Relaxed structures: amorphous Co74B17Hf9

A learned potential made each cell by melting and quenching, and DFT then relaxed it at 0 K.

A cell of the glass, with its volume free (B17Co73Hf9), relaxed in r2SCAN:
99
Lattice="10.2266 0 0 0 10.2266 0 0 0 10.2266" pbc="T T T"
Co 9.892 3.003 0.141
Co 8.433 4.834 0.1
B 0.2 5.189 0.134
Co 6.88 10.206 0.053
Co 0.433 0.713 0.513
Co 9.026 9.289 0.533
B 5.206 0.964 0.589
Hf 7.31 7.234 0.601
Hf 4.271 6.377 0.744
Co 6.689 2.582 0.761
Co 3.236 0.186 0.961
Co 2.032 2.164 0.99
Co 1.565 6.387 1.134
Co 1.136 8.726 1.125
B 5.177 3.975 1.215
Co 5.168 9.023 1.273
Co 8.494 1.175 1.545
Co 3.287 4.203 1.643
B 9.482 7.837 1.832
Co 0.824 4.126 1.88
Co 6.778 5.063 1.858
Co 4.262 1.988 2.113
Co 8.481 3.452 2.139
Co 9.431 5.779 2.096
Co 3.063 8.126 2.343
Co 6.23 0.723 2.401
Co 7.614 9.128 2.502
Co 0.062 2.043 2.817
B 2.208 2.986 2.805
Co 5.774 7.342 2.758
Co 9.862 9.829 2.796
Co 6.234 3 3.104
Co 4.965 5.03 3.347
Hf 2.035 0.552 3.421
Co 0.56 7.663 3.38
Co 4.39 9.908 3.39
B 9.848 4.009 3.532
Hf 2.318 5.699 3.534
Co 8.062 6.992 3.498
Co 7.932 0.89 4.019
Co 3.809 3.006 4.017
B 4.336 7.099 3.997
Co 7.748 4.69 4.059
B 9.959 0.749 4.499
Co 1.327 3.393 4.52
Co 2.955 8.495 4.699
Co 5.59 1.279 4.837
B 7.277 2.706 4.768
Co 8.788 8.939 4.815
Co 9.97 5.335 4.948
Hf 6.21 8.877 4.901
Co 9.22 2.693 5.004
Co 5.971 6.114 5.097
B 9.879 7.299 5.148
Co 0.816 9.207 5.283
Co 5.66 3.656 5.511
Co 3.587 4.664 5.603
B 1.535 4.893 5.82
Co 1.442 6.855 5.847
Co 1.122 1.415 5.867
Co 8.083 6.703 5.903
Co 3.554 1.764 5.985
Co 4.017 7.046 6.024
B 2.493 10.189 5.952
Co 7.831 4.411 6.413
Co 7.251 2.015 6.626
B 7.896 8.599 6.66
Co 4.286 9.639 6.737
Hf 9.282 0.362 6.869
B 9.171 2.906 6.933
Co 1.968 3.291 6.946
B 5.221 1.263 7.015
Co 6.178 7.636 7.191
Co 9.84 7.878 7.205
Co 5.356 5.361 7.294
Co 2.106 8.598 7.312
Co 2.723 5.566 7.494
B 6.358 3.661 7.643
Co 6.627 10.069 7.606
Co 4.251 3.277 7.745
Hf 10.11 5.135 7.732
Co 0.283 2.374 8.26
Co 7.718 6.122 8.312
Co 3.968 7.263 8.29
Hf 2.326 0.895 8.413
Co 8.132 3.318 8.638
Co 8.171 8.717 8.696
Co 6.16 1.965 8.773
Co 4.65 0.228 9.023
B 5.739 6.41 8.952
Co 1.567 6.96 8.983
Co 0.423 9.256 9.003
Co 8.647 1.078 9.308
Co 5.632 8.423 9.288
Hf 2.208 4.091 9.547
Co 6.084 4.533 9.59
Co 3 8.626 9.843
Co 9.694 7.057 9.93
Co 4.251 2.587 10.075

A cell of the glass, with its volume free (B17Co75Hf9), relaxed in r2SCAN:
101
Lattice="10.3105 0 0 0 10.3105 0 0 0 10.3105" pbc="T T T"
Co 9.741 9.43 0.018
B 2.792 1.621 0.101
Co 1.757 4.962 0.149
Co 7.788 3.68 0.272
B 8.871 7.055 0.439
Co 3.862 3.376 0.547
Co 3.937 5.817 0.603
Co 4.489 0.712 0.696
B 9.389 2.638 0.871
Co 5.753 7.479 0.923
B 10.103 1.022 1.008
Co 8.038 1.027 1.11
Co 9.468 5.039 1.13
Co 1.122 2.597 1.212
Co 7.825 8.666 1.161
Hf 1.843 9.844 1.157
Co 2.215 7.255 1.577
B 6.269 10.179 1.597
Co 5.898 5.094 1.693
B 2.476 3.911 1.887
Co 10.073 7.544 1.946
Co 4.351 9.112 2.035
Hf 6.002 2.523 2.195
Co 3.178 1.83 2.295
Co 1.012 5.169 2.383
Co 7.789 6.416 2.393
Co 9.656 9.853 2.407
Co 4.339 6.878 2.698
Co 3.904 4.507 3.101
Co 6.425 8.241 3.103
B 2.877 8.459 3.139
Co 7.631 0.026 3.176
Co 0.898 1.008 3.19
Hf 9.306 2.902 3.306
Co 5.326 0.316 3.433
B 6.006 6.117 3.521
B 0.411 6.707 3.59
Co 1.739 3.207 3.735
Co 1.02 8.734 3.792
Co 2.983 0.046 3.935
Co 2.466 6.611 4.001
Co 8.906 8.027 3.989
Co 9.116 5.471 4.127
Co 4.239 2.377 4.221
Co 6.219 4.212 4.193
B 0.849 5.029 4.325
Co 9.44 0.017 4.982
B 0.468 1.82 5.035
Co 4.613 5.952 4.974
Hf 4.52 8.516 5.03
B 1.356 0.268 5.077
Hf 6.899 1.54 5.137
Co 7.081 9.21 5.132
Co 7.064 6.652 5.199
B 4.384 0.752 5.333
B 4.487 3.981 5.293
Co 2.584 4.75 5.441
Co 0.611 6.667 5.57
Co 0.168 3.78 5.686
Co 7.857 4.064 5.742
Co 0.929 8.846 6.181
Co 9.058 1.997 6.35
Co 8.82 8.184 6.322
Hf 2.66 2.334 6.442
Co 5.177 2.479 6.47
Co 2.885 10.008 6.473
Co 9.024 5.904 6.58
Co 2.835 6.923 6.602
B 5.124 6.75 6.753
Co 0.686 0.84 6.936
Co 5.314 0.032 6.97
Co 5.077 4.772 7.051
Co 7.733 10.218 7.149
Co 6.467 8.142 7.179
Hf 1.204 5.006 7.702
B 0.427 2.63 7.844
Co 9.015 3.891 7.769
Co 7.067 5.827 7.796
Co 0.224 7.374 7.833
Co 4.125 8.475 7.843
B 6.413 1.385 7.909
Co 6.843 3.332 7.946
Co 9.764 9.585 8.033
Co 1.722 9.025 8.584
Co 4.508 2.221 8.663
Co 3.579 4.72 8.674
Co 3.337 0.271 8.836
Co 8.273 7.843 8.825
Co 5.128 6.682 8.936
Hf 8.739 1.495 8.987
Co 2.208 2.911 9.017
Co 2.585 6.872 9.104
Co 9.264 5.649 9.169
Co 0.958 0.983 9.438
Hf 6.21 9.595 9.45
Co 0.001 3.525 9.649
Co 5.699 4.34 9.684
Co 6.296 1.88 10.021
Co 0.548 7.184 10.102
Co 7.216 6.053 10.213
Co 3.856 8.437 10.184

A cell of the glass, with its volume free (B17Co73Hf9), relaxed in r2SCAN:
99
Lattice="10.2284 0 0 0 10.2284 0 0 0 10.2284" pbc="T T T"
Co 0.459 3.573 0.039
Hf 5.853 0.746 0.18
Co 1.858 9.114 0.247
B 3.175 0.582 0.273
Co 8.592 7.052 0.27
Co 1.711 5.696 0.455
Co 8.482 4.222 0.639
Co 9.582 9.567 0.692
Co 1.205 1.317 0.795
Co 5.276 3.311 0.968
Co 6.556 5.351 1.048
Co 4.166 5.515 1.235
Co 4.075 9.247 1.248
Co 7.584 8.664 1.549
Co 9.986 5.397 1.754
Co 0.36 7.704 1.793
Co 9.682 2.572 1.919
Co 3.45 1.616 2.036
Co 2.752 7.441 2.015
Co 7.239 2.688 2.051
Co 1.656 3.692 2.103
B 3.675 3.66 2.116
B 5.834 9.312 2.156
Co 5.26 7.377 2.443
Co 2.058 9.89 2.351
Co 7.925 0.485 2.48
B 1.497 5.837 2.633
Co 8.067 6.61 2.586
B 1.582 1.733 2.828
Co 5.573 0.939 2.883
Co 0.04 0.433 3.076
Co 3.32 5.274 3.316
Co 5.215 3.348 3.395
Co 6.16 5.448 3.381
Co 8.525 4.266 3.535
B 0.428 4.568 3.503
Co 9.152 8.591 3.464
B 8.861 1.92 3.6
Co 6.8 8.824 3.912
Co 2.835 3.01 4.001
B 2.181 6.845 3.998
Hf 4.008 9.073 4.03
Co 0.07 6.445 4.066
Co 1.225 8.648 4.064
Co 0.417 2.735 4.183
B 5.723 7.098 4.404
Co 7.16 2.183 4.478
Co 2.17 0.756 4.589
B 6.72 4.128 4.696
Co 8.578 0.183 4.912
Co 4.469 1.67 4.88
B 9.843 4.651 5.108
Co 3.845 6.601 5.23
B 9.035 2.211 5.338
Co 1.694 4.807 5.342
Co 4.077 4.321 5.393
Hf 8.06 6.789 5.422
Co 6.141 0.251 5.554
Co 5.993 5.571 5.887
B 1.936 9.304 5.868
Co 1.595 7.106 5.968
Co 5.585 8.168 6.05
Co 0.354 0.852 6.079
Co 8.129 4.01 6.069
Co 10.073 8.634 6.128
Co 5.816 3.08 6.275
Co 3.76 10.196 6.418
Co 0.116 3.167 6.561
Co 7.77 9.142 6.639
Hf 2.782 2.606 6.757
Co 9.963 5.675 6.914
B 5.153 1.29 7.103
Co 3.331 8.055 7.074
Hf 7.756 1.53 7.367
B 4.88 4.59 7.365
Co 3.031 5.548 7.456
Co 5.046 6.742 7.829
B 6.768 7.803 7.766
Co 1.767 10.001 7.772
Co 5.688 9.624 7.937
Co 8.725 7.493 8.136
Co 9.584 9.915 8.085
Co 1.267 4.408 8.197
Hf 7.28 5.276 8.233
Co 0.782 1.881 8.499
Co 5.217 2.864 8.482
Co 9.118 3.489 8.499
Co 3.738 1.049 8.585
Hf 1.024 7.626 8.59
Co 3.734 9.095 9.112
Co 7.718 9.365 9.312
Co 4.938 4.961 9.399
Co 9.857 5.6 9.368
B 0.61 0.124 9.511
Co 7.06 3.007 9.73
Co 3.315 6.899 9.655
Co 8.976 1.527 10.008
Hf 2.971 3.122 9.979
Hf 5.846 7.655 10.134

A cell of the glass, with its volume free (B17Co75Hf9), relaxed in r2SCAN:
101
Lattice="10.2637 0 0 0 10.2637 0 0 0 10.2637" pbc="T T T"
Co 8.092 0.05 0.338
Co 3.801 7.733 0.272
Co 7.63 7.967 0.283
Co 2.414 1.153 0.363
B 0.634 2.532 0.491
Co 8.13 5.126 0.603
Co 5.771 6.624 0.628
Co 3.741 5.171 0.697
B 4.471 0.959 0.793
Co 5.729 9.23 0.803
B 3.486 9.704 0.948
Co 9.845 8.901 1.015
B 3.722 2.619 1.177
B 10.026 5.577 1.387
Co 1.696 4.694 1.733
Co 7.547 2.974 1.808
Hf 1.662 7.213 1.753
Co 1.504 9.86 1.827
B 7.023 0.846 1.856
Co 9.755 3.721 1.973
Co 5.48 2.155 2.108
Co 5.881 4.863 2.099
Co 8.834 7.059 2.058
Hf 9.583 1.127 2.319
Co 1.76 2.468 2.28
Co 7.865 9.316 2.593
Co 3.446 0.884 2.692
Co 4.063 6.317 2.712
Co 6.347 7.413 2.7
Co 3.732 8.628 2.664
Co 3.978 3.747 2.973
Co 5.564 10.012 2.98
Co 7.928 5.08 3.115
B 6.488 3.456 3.512
Co 0.031 5.78 3.482
Co 0.025 8.493 3.48
B 1.976 9.078 3.612
B 8.53 3.208 3.746
Co 7.453 1.429 3.801
Co 2.201 4.796 4.034
Co 1.133 0.645 4.095
Co 0.368 3.247 4.052
Co 5.921 5.539 4.508
Co 2.618 2.313 4.583
B 3.876 5.707 4.6
Co 2.546 7.333 4.592
Hf 5.142 1.69 4.702
Hf 8.094 7.34 4.718
Co 5.039 7.886 4.658
Co 3.39 9.894 4.826
Co 9.069 10.026 4.763
Co 6.664 9.546 4.92
Co 7.075 3.437 5.428
B 0.604 4.644 5.423
Co 8.875 4.827 5.418
Co 0.342 6.76 5.598
Co 1.024 9.086 5.637
Co 4.213 3.953 5.67
Hf 9.461 2.118 5.879
B 1.835 0.961 6.057
B 3.537 8.323 6.159
Co 2.323 5.336 6.328
Co 7.041 1.028 6.446
Co 4.262 6.449 6.432
Co 1.73 3.088 6.544
Co 5.07 9.757 6.73
Co 6.345 7.666 6.841
Co 8.326 9.264 6.768
Co 3.79 1.685 6.863
Co 6.141 5.166 6.968
Co 8.732 6.762 7.116
B 10.252 8.244 7.249
Co 2.73 9.816 7.194
Co 1.886 7.422 7.294
Co 0.229 0.234 7.398
Co 0.258 5.063 7.393
Co 5.88 2.859 7.469
Co 3.73 4.089 7.974
B 5.615 0.98 8.086
Hf 8.302 4.142 8.069
Co 4.145 8.096 8.176
Co 8.286 1.149 8.397
Co 2.048 1.414 8.372
B 1.661 4.173 8.359
B 7.719 7.911 8.359
Co 0.171 2.648 8.459
Co 6.616 9.514 8.68
Co 4.707 6.013 8.82
Co 6.997 6.21 8.944
Co 9.205 9.146 8.905
Co 4.186 2.181 9.248
Co 2.28 6.012 9.167
Co 4.256 10.114 9.277
Hf 9.83 6.768 9.426
Hf 1.713 9.046 9.398
Co 0.038 0.72 9.933
Co 2.381 3.453 10.038
Hf 5.876 3.912 10.002
Co 0.213 4.457 9.998
Co 6.311 1.347 10.051
Co 8.756 2.608 10.206
